Relaxed structures from a DFT study of these cases:
- dichlorobis(cyclopentadienyl)hafnium adsorbed on a full inhibitor layer of (dimethylamino)trimethylsilane (bound by SiMe3(NMe2) + H* → SiC3H9* + C2H7N; 2.5 per nm²) on amorphous HfO2 with 6.7 OH per nm²
- the reaction O-H* + HfCp2Cl2 → O-Hf(C5H5)2Cl* + HCl (HfCp2Cl2 = dichlorobis(cyclopentadienyl)hafnium) at a full inhibitor layer of (dimethylamino)trimethylsilane (bound by SiMe3(NMe2) + H* → SiC3H9* + C2H7N; 2.5 per nm²) on amorphous HfO2 with 6.7 OH per nm²
- the reaction O-H* + HfCp2Cl2 → O-Hf(C5H5)Cl2* + CpH (HfCp2Cl2 = dichlorobis(cyclopentadienyl)hafnium) at a full inhibitor layer of (dimethylamino)trimethylsilane (bound by SiMe3(NMe2) + H* → SiC3H9* + C2H7N; 2.5 per nm²) on amorphous HfO2 with 6.7 OH per nm²
- the reaction O-[C3H9Si]* + HfCp2Cl2 → O-Hf(C5H5)2Cl* + [C3H9Si]Cl (HfCp2Cl2 = dichlorobis(cyclopentadienyl)hafnium) at a full inhibitor layer of (dimethylamino)trimethylsilane (bound by SiMe3(NMe2) + H* → SiC3H9* + C2H7N; 2.5 per nm²) on amorphous HfO2 with 6.7 OH per nm²
- dichlorobis(cyclopentadienyl)hafnium adsorbed on a full inhibitor layer of (dimethylamino)trimethylsilane (bound by SiMe3(NMe2) + H* → SiC3H9* + C2H7N; 2.5 per nm²), less one molecule per cell, on amorphous HfO2 with 6.7 OH per nm²
- the reaction O-H* + HfCp2Cl2 → O-Hf(C5H5)2Cl* + HCl (HfCp2Cl2 = dichlorobis(cyclopentadienyl)hafnium) at a full inhibitor layer of (dimethylamino)trimethylsilane (bound by SiMe3(NMe2) + H* → SiC3H9* + C2H7N; 2.5 per nm²), less one molecule per cell, on amorphous HfO2 with 6.7 OH per nm²
- the reaction O-H* + HfCp2Cl2 → O-Hf(C5H5)Cl2* + CpH (HfCp2Cl2 = dichlorobis(cyclopentadienyl)hafnium) at a full inhibitor layer of (dimethylamino)trimethylsilane (bound by SiMe3(NMe2) + H* → SiC3H9* + C2H7N; 2.5 per nm²), less one molecule per cell, on amorphous HfO2 with 6.7 OH per nm²
- the reaction O-[C3H9Si]* + HfCp2Cl2 → O-Hf(C5H5)2Cl* + [C3H9Si]Cl (HfCp2Cl2 = dichlorobis(cyclopentadienyl)hafnium) at a full inhibitor layer of (dimethylamino)trimethylsilane (bound by SiMe3(NMe2) + H* → SiC3H9* + C2H7N; 2.5 per nm²), less one molecule per cell, on amorphous HfO2 with 6.7 OH per nm²

They can include metastable forms and reference structures, such as a clean host or a free molecule. Learned potentials proposed many of the starting structures, and made any amorphous part.

A slab (C9H38Hf28O63Si3), relaxed in r2SCAN+rVV10 with the first 49 atoms held:
141
Lattice="11.0452 0 0 -0.3012 10.8186 0 0 0 30" pbc="T T F"
H 3.936 6.808 6
O 4.147 7.473 6.655
H 0.503 1.544 7.021
H 2.618 3.776 7.005
O 1.034 0.885 7.479
O 1.971 3.436 7.627
H 6.892 8.544 7.691
O 1.544 9.102 7.87
O 9.528 8.735 8.066
Hf 3.057 7.979 8.209
H 4.377 10.627 8.22
O 2.018 6.307 8.3
O 4.565 9.685 8.312
O 6.901 8.257 8.61
Hf -0.088 9.996 8.559
O 10.165 4.413 8.75
Hf 2.333 1.742 8.914
O 4.261 1.958 8.916
Hf 1.026 4.792 8.981
H 6.879 6.044 8.958
O 9.872 0.572 9.287
O 6.962 5.309 9.578
O 7.571 2.533 9.751
Hf 8.725 8.243 9.782
O 1.72 0.124 9.932
Hf 5.617 9.168 10.042
O 1.548 3.061 10.13
Hf 8.717 4.309 10.109
O 3.958 7.954 10.117
Hf 5.618 2.347 10.356
O 9.403 6.454 10.389
O 10.53 9.066 10.431
O 5.564 0.263 10.567
Hf 8.797 1.012 10.78
O 7.66 9.826 10.836
O 0.983 5.385 10.872
O 5.046 4.194 10.951
O 6.887 7.56 10.973
O 9.74 2.813 11.216
Hf 6.206 5.764 11.69
O 1.466 8.172 11.661
Hf 0.733 10.249 11.7
Hf -0.152 6.857 11.828
Hf 0.517 3.438 11.92
O 7.726 4.499 11.956
O 4.279 2.079 12.061
O 6.846 1.814 12.203
Hf 3.387 7.977 12.179
O 5.192 9.052 12.168
O 9.96 0.181 12.265
O 0.991 1.491 12.347
O 4.172 6.121 12.345
Hf 5.176 0.305 12.644
O 10.288 5.045 12.596
O 2.786 10.195 12.567
Hf 4.037 3.959 12.81
O 9.404 8.101 12.797
Hf 7.38 8.696 12.751
O 2.069 3.999 13.158
O 6.738 6.892 13.468
O 6.708 10.464 13.491
Hf 7.488 3.144 13.583
O 5.807 4.309 13.588
O 0.44 9.913 13.731
O 0.382 6.883 13.922
Hf 10.778 1.07 13.994
O -0.067 3.162 14.207
O 2.995 8.106 14.242
O 8.85 1.739 14.312
O 4.498 0.019 14.558
Hf 10.233 5.161 14.581
O 8.293 4.694 14.826
Hf 10.137 8.609 14.751
Hf 2.249 10.08 14.754
O 6.481 1.884 14.938
O 3.864 2.803 14.874
H 5.763 4.857 14.935
O 7.935 8.765 14.856
O 1.549 1.24 15.074
Hf 1.862 3.345 15.115
O 3.214 5.234 15.135
Hf 7.892 0.148 15.167
Hf 7.436 6.664 15.371
Hf 1.9 6.826 15.382
O 9.613 10.532 15.395
O 9.474 6.842 15.625
O 0.757 5.046 15.816
Hf 4.847 1.449 15.939
O 5.861 5.294 15.859
O 0.987 8.644 15.869
O 3.361 0 16.684
O 6.654 0.213 16.846
Hf 4.179 4.855 16.903
O 6.722 7.512 17.003
H 10.399 3.003 17.17
O 2.521 3.479 17.184
O 2.93 6.595 17.215
H 0.139 1.419 17.319
H 2.689 0.16 17.353
O 5.091 2.945 17.461
H 6.086 7.039 17.556
C -0.062 2.361 17.837
H 5.978 3.024 17.829
H 8.335 8.765 17.931
H 7.639 4.169 17.999
H 3.028 7.137 18.001
H 9.136 10.35 18.062
Si 6.702 10.585 18.42
Si 1.495 3.188 18.465
H 8.286 5.722 18.483
C 8.348 9.71 18.473
H 0.569 5.47 18.643
O 5.021 5.658 18.551
H 5.069 8.721 18.623
H 10.344 2.133 18.696
H 7.957 1.998 18.947
C 7.769 4.833 18.859
H 4.341 10.297 18.949
C 5.23 9.682 19.111
H 2.721 1.128 19.206
C 1.082 4.786 19.323
C 7.239 1.325 19.423
H 8.618 9.505 19.514
H 6.308 1.869 19.58
H 8.44 4.336 19.564
C 2.337 2.039 19.671
H 1.982 5.283 19.695
Si 6.171 5.383 19.691
H 6.998 7.7 19.994
H 3.181 2.532 20.158
H 0.43 4.599 20.18
H 5.335 9.521 20.185
H 7.634 1.079 20.413
H 5.112 3.249 20.439
H 1.637 1.734 20.455
C 6.584 6.929 20.645
C 5.513 4.14 20.921
H 5.709 7.34 21.154
H 7.333 6.699 21.408
H 4.702 4.596 21.496
H 6.282 3.818 21.628

A slab (C19Cl2H48Hf29O63Si3), relaxed in r2SCAN+rVV10 with the first 49 atoms held:
164
Lattice="11.0452 0 0 -0.3012 10.8186 0 0 0 32.5" pbc="T T F"
H 3.936 6.808 6
O 4.147 7.473 6.655
H 0.503 1.544 7.021
H 2.618 3.776 7.005
O 1.034 0.885 7.479
O 1.971 3.436 7.627
H 6.892 8.544 7.691
O 1.544 9.102 7.869
O 9.528 8.735 8.066
Hf 3.057 7.979 8.209
H 4.377 10.627 8.22
O 2.018 6.307 8.3
O 4.565 9.685 8.312
O 6.901 8.257 8.61
Hf -0.088 9.996 8.559
O 10.165 4.413 8.75
Hf 2.333 1.742 8.914
O 4.261 1.958 8.916
Hf 1.026 4.792 8.981
H 6.879 6.044 8.958
O 9.872 0.572 9.287
O 6.962 5.309 9.578
O 7.571 2.533 9.751
Hf 8.725 8.243 9.782
O 1.72 0.124 9.932
Hf 5.617 9.168 10.042
O 1.548 3.061 10.13
Hf 8.717 4.309 10.109
O 3.958 7.954 10.117
Hf 5.618 2.347 10.356
O 9.403 6.454 10.389
O 10.53 9.066 10.431
O 5.564 0.263 10.567
Hf 8.797 1.012 10.78
O 7.66 9.826 10.836
O 0.983 5.385 10.872
O 5.046 4.194 10.951
O 6.887 7.56 10.973
O 9.74 2.813 11.216
Hf 6.206 5.764 11.69
O 1.466 8.172 11.661
Hf 0.733 10.249 11.7
Hf -0.152 6.857 11.828
Hf 0.517 3.438 11.92
O 7.726 4.499 11.956
O 4.279 2.079 12.061
O 6.846 1.814 12.203
Hf 3.387 7.977 12.179
O 5.192 9.052 12.168
O 9.98 0.199 12.267
O 1.01 1.518 12.37
O 4.153 6.128 12.353
Hf 5.195 0.31 12.636
O 10.293 5.04 12.612
O 2.769 10.192 12.574
Hf 4.006 3.946 12.764
O 9.404 8.095 12.787
Hf 7.362 8.694 12.763
O 2.041 4.15 13.22
O 6.712 6.901 13.474
O 6.676 10.456 13.511
Hf 7.406 3.154 13.632
O 5.756 4.344 13.578
O 0.439 9.913 13.732
O 0.401 6.873 13.931
Hf 10.782 1.081 14.008
O 2.974 8.1 14.216
O 8.839 1.772 14.305
O -0.038 3.159 14.277
O 4.445 0.148 14.509
O 3.805 2.876 14.647
Hf 10.222 5.148 14.6
Hf 10.114 8.604 14.733
Hf 2.253 10.128 14.731
O 8.268 4.695 14.841
O 7.941 8.76 14.846
O 1.607 1.21 15.08
O 6.432 1.899 15.055
H 5.548 4.973 15.121
Hf 7.904 0.161 15.176
Hf 1.877 3.401 15.172
Hf 7.406 6.64 15.389
Hf 1.909 6.874 15.373
O 9.625 10.541 15.387
O 9.466 6.836 15.619
O 3.127 5.209 15.657
Hf 4.632 1.626 15.899
O 0.714 5.068 15.889
O 0.939 8.615 15.876
O 5.768 5.404 15.986
O 3.218 10.807 16.74
O 7.018 0.081 16.961
O 2.795 2.878 17.09
O 6.933 7.459 17.116
H 3.73 10.057 17.077
H 6.226 3.208 17.336
Cl 3.589 7.631 17.254
H 0.83 0.227 17.372
O 5.279 3.031 17.398
Hf 4.181 4.87 17.362
H 7.889 4.017 17.547
H 10.767 2.931 17.668
H 6.306 6.99 17.685
H 0.322 6.038 17.896
H 9.541 9.788 17.937
H 8.551 5.573 17.972
H 10.06 7.15 17.993
H 1.169 8.608 18.018
H 8.395 8.43 18.151
C 1.27 0.5 18.332
Si 1.943 2.237 18.406
C 8.194 4.632 18.399
H 9.189 1.594 18.548
C 0.366 3.215 18.51
H 0.517 4.284 18.464
C 8.705 9.403 18.528
Si 7.276 10.594 18.482
C -0.091 6.807 18.556
H 1.728 10.581 18.579
O 5.528 5.519 18.729
O 2.762 5.301 18.849
C 0.702 8.042 18.807
H 9.037 4.118 18.855
H 5.367 9.153 18.963
H 0.473 0.464 19.085
C 8.301 1.356 19.139
H 7.618 2.194 19.066
H 10.877 2.962 19.427
C 5.827 9.998 19.482
H 3.92 1.538 19.63
Si 6.813 5.037 19.604
H 9.049 9.316 19.563
H 5.076 10.788 19.575
C 3.105 2.232 19.86
C 10.485 6.408 19.91
H 4.853 7.215 19.953
H 3.539 3.2 20.103
H 9.943 5.506 20.127
C 0.51 8.421 20.102
H 8.616 1.267 20.183
H 5.943 2.752 20.204
H 7.732 7.288 20.208
Hf 2.058 6.264 20.299
H 3.229 9.262 20.496
H 0.832 9.353 20.539
H 6.1 9.676 20.489
C 6.406 3.589 20.726
H 2.592 1.863 20.752
C 7.388 6.405 20.751
C 4.184 7.293 20.794
C 10.789 7.401 20.794
C 3.304 8.351 21.072
H 7.318 3.222 21.204
H 8.205 6.049 21.383
H 6.588 6.713 21.424
H 5.727 3.885 21.527
Cl 1.183 4.421 21.595
H 4.462 5.327 21.821
C 3.958 6.278 21.766
H 10.51 7.427 21.838
C 2.558 8.016 22.236
C 2.968 6.747 22.664
H 1.805 8.63 22.708
H 2.561 6.193 23.495

A slab (C14Cl2H42Hf29O63Si3), relaxed in r2SCAN+rVV10 with the first 49 atoms held:
153
Lattice="11.0452 0 0 -0.3012 10.8186 0 0 0 32.5" pbc="T T F"
H 3.936 6.808 6
O 4.147 7.473 6.655
H 0.503 1.544 7.021
H 2.618 3.776 7.005
O 1.034 0.885 7.479
O 1.971 3.436 7.627
H 6.892 8.544 7.691
O 1.544 9.102 7.869
O 9.528 8.735 8.066
Hf 3.057 7.979 8.209
H 4.377 10.627 8.22
O 2.018 6.307 8.3
O 4.565 9.685 8.312
O 6.901 8.257 8.61
Hf -0.088 9.996 8.559
O 10.165 4.413 8.75
Hf 2.333 1.742 8.914
O 4.261 1.958 8.916
Hf 1.026 4.792 8.981
H 6.879 6.044 8.958
O 9.872 0.572 9.287
O 6.962 5.309 9.578
O 7.571 2.533 9.751
Hf 8.725 8.243 9.782
O 1.72 0.124 9.932
Hf 5.617 9.168 10.042
O 1.548 3.061 10.13
Hf 8.717 4.309 10.109
O 3.958 7.954 10.117
Hf 5.618 2.347 10.356
O 9.403 6.454 10.389
O 10.53 9.066 10.431
O 5.564 0.263 10.567
Hf 8.797 1.012 10.78
O 7.66 9.826 10.836
O 0.983 5.385 10.872
O 5.046 4.194 10.951
O 6.887 7.56 10.973
O 9.74 2.813 11.216
Hf 6.206 5.764 11.69
O 1.466 8.172 11.661
Hf 0.733 10.249 11.7
Hf -0.152 6.857 11.828
Hf 0.517 3.438 11.92
O 7.726 4.499 11.956
O 4.279 2.079 12.061
O 6.846 1.814 12.203
Hf 3.387 7.977 12.179
O 5.192 9.052 12.168
O 9.97 0.198 12.264
O 1.006 1.512 12.354
O 4.154 6.129 12.355
Hf 5.204 0.315 12.634
O 10.291 5.043 12.606
O 2.765 10.176 12.572
Hf 4.02 3.944 12.773
O 9.406 8.102 12.786
Hf 7.372 8.7 12.76
O 2.059 4.13 13.235
O 6.724 6.904 13.476
O 6.684 10.464 13.505
Hf 7.419 3.153 13.624
O 5.771 4.361 13.563
O 0.426 9.917 13.73
O 0.4 6.869 13.927
Hf 10.772 1.08 13.999
O -0.041 3.151 14.237
O 8.832 1.762 14.307
O 2.973 8.088 14.256
O 4.432 0.151 14.494
Hf 10.209 5.134 14.593
O 3.851 2.933 14.719
Hf 10.099 8.62 14.744
Hf 2.239 10.117 14.729
O 8.271 4.67 14.838
O 7.937 8.783 14.841
O 6.424 1.904 14.989
O 1.596 1.232 15.058
H 5.637 4.901 15.082
Hf 7.882 0.166 15.179
Hf 1.878 3.376 15.173
Hf 7.395 6.642 15.382
Hf 1.827 6.877 15.383
O 9.611 10.555 15.386
O 9.444 6.833 15.577
O 3.149 5.325 15.74
O 0.725 5.033 15.842
Hf 4.675 1.574 15.912
O 0.929 8.64 15.863
O 5.83 5.306 15.973
O 3.463 0.002 16.694
O 6.82 0.19 16.909
O 6.735 7.589 16.978
O 2.836 2.819 17.087
H 3.511 10.115 17.247
Hf 4.264 4.698 17.287
H 0.865 0.175 17.446
O 5.355 2.896 17.472
H 6.313 3.018 17.474
Cl 3.4 7.906 17.547
H 6.162 7.087 17.577
H 10.695 2.807 17.699
H 7.927 4.074 17.667
H 8.569 5.69 17.931
H 8.475 8.705 17.903
H 9.424 10.206 17.881
H 0.42 4.277 18.293
C 1.299 0.484 18.398
Si 1.933 2.242 18.41
C 8.174 4.805 18.441
C 8.627 9.665 18.396
Si 7.07 10.686 18.444
C 0.335 3.207 18.457
O 5.434 5.639 18.643
H 8.657 1.966 18.707
O 2.773 5.123 18.651
Cl -0.021 6.987 18.673
H 1.736 10.554 18.683
H 9.003 4.399 19.023
H 5.431 8.931 19.03
H 0.496 0.467 19.146
C 7.86 1.468 19.265
Hf 2.219 6.761 19.331
H 4.782 10.551 19.334
H 7.032 2.164 19.374
H 10.894 3.028 19.422
H 8.984 9.474 19.413
C 5.675 9.921 19.413
Si 6.77 5.359 19.553
H 7.434 7.744 19.709
H 3.887 1.724 19.816
C 2.998 2.35 19.943
H 3.325 3.359 20.187
H 8.25 1.268 20.269
C 7.405 6.901 20.397
H 5.926 9.835 20.474
H 5.732 3.31 20.587
H 8.436 6.717 20.719
H 2.44 1.948 20.795
H 3 9.511 20.787
C 6.349 4.146 20.92
H 4.795 7.525 20.869
C 3.755 7.444 21.141
C 2.8 8.494 21.092
H 6.835 7.185 21.284
H 7.251 3.735 21.38
C 1.551 7.967 21.475
H 0.612 8.5 21.488
C 3.093 6.269 21.568
H 5.797 4.672 21.704
H 3.542 5.295 21.688
C 1.724 6.588 21.753
H 0.946 5.9 22.051

A slab (C16ClH39Hf29O63Si2), relaxed in r2SCAN+rVV10 with the first 49 atoms held:
150
Lattice="11.0452 0 0 -0.3012 10.8186 0 0 0 32.5" pbc="T T F"
H 3.936 6.808 6
O 4.147 7.473 6.655
H 0.503 1.544 7.021
H 2.618 3.776 7.005
O 1.034 0.885 7.479
O 1.971 3.436 7.627
H 6.892 8.544 7.691
O 1.544 9.102 7.869
O 9.528 8.735 8.066
Hf 3.057 7.979 8.209
H 4.377 10.627 8.22
O 2.018 6.307 8.3
O 4.565 9.685 8.312
O 6.901 8.257 8.61
Hf -0.088 9.996 8.559
O 10.165 4.413 8.75
Hf 2.333 1.742 8.914
O 4.261 1.958 8.916
Hf 1.026 4.792 8.981
H 6.879 6.044 8.958
O 9.872 0.572 9.287
O 6.962 5.309 9.578
O 7.571 2.533 9.751
Hf 8.725 8.243 9.782
O 1.72 0.124 9.932
Hf 5.617 9.168 10.042
O 1.548 3.061 10.13
Hf 8.717 4.309 10.109
O 3.958 7.954 10.117
Hf 5.618 2.347 10.356
O 9.403 6.454 10.389
O 10.53 9.066 10.431
O 5.564 0.263 10.567
Hf 8.797 1.012 10.78
O 7.66 9.826 10.836
O 0.983 5.385 10.872
O 5.046 4.194 10.951
O 6.887 7.56 10.973
O 9.74 2.813 11.216
Hf 6.206 5.764 11.69
O 1.466 8.172 11.661
Hf 0.733 10.249 11.7
Hf -0.152 6.857 11.828
Hf 0.517 3.438 11.92
O 7.726 4.499 11.956
O 4.279 2.079 12.061
O 6.846 1.814 12.203
Hf 3.387 7.977 12.179
O 5.192 9.052 12.168
O 9.957 0.17 12.264
O 0.985 1.48 12.337
O 4.169 6.111 12.335
Hf 5.156 0.3 12.649
O 10.29 5.041 12.586
O 2.797 10.186 12.562
Hf 7.378 8.7 12.75
Hf 4.036 3.996 12.772
O 9.397 8.091 12.787
O 2.093 3.903 13.162
O 6.718 6.88 13.463
O 6.693 10.46 13.491
Hf 7.471 3.12 13.6
O 5.777 4.265 13.618
O 0.447 9.899 13.729
O 0.373 6.886 13.918
Hf 10.791 1.065 13.987
O -0.067 3.16 14.205
O 3.005 8.097 14.235
O 8.86 1.731 14.284
O 4.463 0.079 14.562
Hf 10.218 5.16 14.566
Hf 10.141 8.588 14.747
O 8.275 4.682 14.814
O 7.939 8.756 14.839
Hf 2.245 10.082 14.771
O 6.506 1.862 14.99
H 5.755 4.778 15.024
Hf 7.918 0.138 15.148
O 1.575 1.224 15.062
O 3.191 5.177 15.095
Hf 1.856 3.343 15.155
O 3.892 2.848 15.256
Hf 7.395 6.626 15.347
Hf 1.928 6.805 15.38
O 9.629 10.521 15.38
O 9.43 6.827 15.62
O 0.741 5.071 15.784
O 5.861 5.209 15.941
O 0.989 8.618 15.871
Hf 4.923 1.355 16.066
O 3.114 10.705 16.718
H 10.09 3.099 16.773
O 6.735 0.127 16.86
Hf 4.133 4.639 16.902
O 6.556 7.553 16.89
H 10.872 1.574 17.227
O 3.033 6.535 17.153
O 2.276 3.563 17.27
H 5.874 7.087 17.385
H 2.525 10.782 17.474
C 10.6 2.573 17.584
O 4.955 2.738 17.642
H 8.537 8.606 17.606
H 3.108 6.995 17.991
H 9.305 10.164 17.978
H -0.123 5.662 18.172
H 4.825 9.031 18.187
C 8.517 9.465 18.272
H 9.859 2.442 18.38
Si 1.014 3.472 18.351
H 7.661 4.345 18.429
Si 6.88 10.361 18.363
H 5.069 2.692 18.605
O 4.781 5.311 18.7
H 7.457 6.984 18.804
C 0.457 5.153 18.944
H 7.277 1.947 18.979
C 5.422 9.398 19.024
H 1.299 5.799 19.199
H 8.771 9.114 19.279
H 1.781 1.392 19.445
C 7.692 4.851 19.386
C 7.549 1.011 19.469
C 7.567 6.247 19.585
H 5.75 8.537 19.608
H 8.617 1.052 19.696
H 4.79 10.024 19.66
C 1.552 2.408 19.784
H 10.868 5.056 19.831
H 3.201 7.451 20.168
H 2.442 2.784 20.287
H 7.003 0.975 20.412
H 0.747 2.331 20.522
Hf 5.464 5.244 20.501
C 7.811 4.242 20.654
Cl 4.997 2.855 20.837
H 7.895 3.185 20.843
H 2.333 5.047 21.022
C 7.605 6.494 20.976
C 3.597 6.878 20.993
C 3.138 5.625 21.446
H 7.548 7.462 21.448
C 7.748 5.251 21.639
H 5.243 8.186 21.72
C 4.694 7.262 21.799
C 3.934 5.248 22.557
H 7.8 5.097 22.706
C 4.886 6.256 22.781
H 3.842 4.326 23.108
H 5.644 6.258 23.548

A slab (C16Cl2H40Hf29O63Si2), relaxed in r2SCAN+rVV10 with the first 49 atoms held:
152
Lattice="11.0452 0 0 -0.3012 10.8186 0 0 0 30" pbc="T T F"
H 3.936 6.808 6
O 4.147 7.473 6.655
H 0.503 1.544 7.021
H 2.618 3.776 7.005
O 1.034 0.885 7.479
O 1.971 3.436 7.627
H 6.892 8.544 7.691
O 1.544 9.102 7.87
O 9.528 8.735 8.066
Hf 3.057 7.979 8.209
H 4.377 10.627 8.22
O 2.018 6.307 8.3
O 4.565 9.685 8.312
O 6.901 8.257 8.61
Hf -0.088 9.996 8.559
O 10.165 4.413 8.75
Hf 2.333 1.742 8.914
O 4.261 1.958 8.916
Hf 1.026 4.792 8.981
H 6.879 6.044 8.958
O 9.872 0.572 9.287
O 6.962 5.309 9.578
O 7.571 2.533 9.751
Hf 8.725 8.243 9.782
O 1.72 0.124 9.932
Hf 5.617 9.168 10.042
O 1.548 3.061 10.13
Hf 8.717 4.309 10.109
O 3.958 7.954 10.117
Hf 5.618 2.347 10.356
O 9.403 6.454 10.389
O 10.53 9.066 10.431
O 5.564 0.263 10.567
Hf 8.797 1.012 10.78
O 7.66 9.826 10.836
O 0.983 5.385 10.872
O 5.046 4.194 10.951
O 6.887 7.56 10.973
O 9.74 2.813 11.216
Hf 6.206 5.764 11.69
O 1.466 8.172 11.661
Hf 0.733 10.249 11.7
Hf -0.152 6.857 11.828
Hf 0.517 3.438 11.92
O 7.726 4.499 11.956
O 4.279 2.079 12.061
O 6.846 1.814 12.203
Hf 3.387 7.977 12.179
O 5.192 9.052 12.168
O 9.963 0.181 12.259
O 0.993 1.495 12.362
O 4.183 6.121 12.355
O 2.773 10.174 12.526
Hf 5.175 0.303 12.627
O 10.293 5.043 12.6
Hf 4.037 3.955 12.828
O 9.403 8.101 12.794
Hf 7.381 8.713 12.751
O 2.067 3.993 13.164
O 6.752 6.897 13.468
O 6.704 10.472 13.516
Hf 7.495 3.139 13.596
O 5.812 4.299 13.612
O 0.435 9.917 13.729
O 0.389 6.882 13.919
Hf 10.773 1.075 13.999
O -0.062 3.169 14.23
O 3.007 8.123 14.24
O 8.85 1.737 14.285
O 4.403 0.102 14.483
Hf 10.251 5.157 14.585
Hf 10.148 8.602 14.742
Hf 2.232 10.08 14.739
O 8.305 4.712 14.803
O 3.864 2.799 14.865
H 5.826 4.866 14.919
O 7.942 8.761 14.857
O 1.528 1.245 15.114
O 6.536 1.89 15.068
Hf 1.879 3.343 15.128
O 3.249 5.243 15.102
Hf 7.884 0.158 15.206
Hf 7.452 6.693 15.356
Hf 1.927 6.823 15.374
O 9.617 10.519 15.388
O 9.482 6.844 15.642
O 0.789 5.062 15.82
Hf 4.832 1.402 15.949
O 5.925 5.314 15.853
O 0.982 8.63 15.863
O 5.97 10.609 16.51
H 5.752 9.675 16.654
O 3.054 10.747 16.681
Hf 4.242 4.851 16.864
O 6.654 7.631 16.96
O 2.606 3.533 17.181
O 3.043 6.642 17.157
H 2.698 0.011 17.378
O 5.173 2.93 17.417
H 10.412 10.622 17.429
H 0.018 2.016 17.533
H 6.097 7.077 17.525
H 6.112 3.015 17.63
H 10.592 3.715 17.639
Cl 8.31 1.363 17.948
H 3.082 7.136 17.978
H 9.074 8.371 17.979
C 0.046 2.902 18.171
C 10.362 10.151 18.399
Si 1.76 3.421 18.613
O 4.997 5.535 18.595
C 9.643 8.964 18.683
H 6.325 8.904 18.76
H 8.042 5.09 18.911
H 1.083 5.778 18.932
H 10.5 2.689 19.062
H 7.774 6.815 19.116
H 5.774 0.607 19.155
H 2.791 1.217 19.225
C 1.65 5.05 19.516
C 7.644 5.846 19.597
C -0.109 10.614 19.597
H 0.742 0.71 19.727
C 2.713 2.212 19.669
C 6.404 9.472 19.677
H 3.733 2.586 19.769
H 2.624 5.477 19.759
H 6.196 2.94 19.935
C 5.958 10.803 19.891
Hf 8.471 10.773 19.924
Si 5.861 5.413 19.977
C 9.828 8.672 20.059
H 1.113 4.882 20.455
H 8.262 5.802 20.499
H 9.455 7.803 20.573
C 10.603 9.7 20.629
H 2.29 2.105 20.671
C 5.945 3.688 20.69
H 4.826 7.49 20.93
C 7.004 9.03 20.883
H 7.395 8.045 21.063
C 6.622 0.369 21.193
H 5.023 3.382 21.187
C 5.047 6.481 21.281
Cl 9.461 1.736 21.395
H 6.746 3.669 21.435
H 6.471 1.34 21.633
H 4.103 6.015 21.576
H -0.156 9.786 21.667
C 6.981 10.094 21.807
H 5.657 6.567 22.185
H 7.393 10.083 22.805
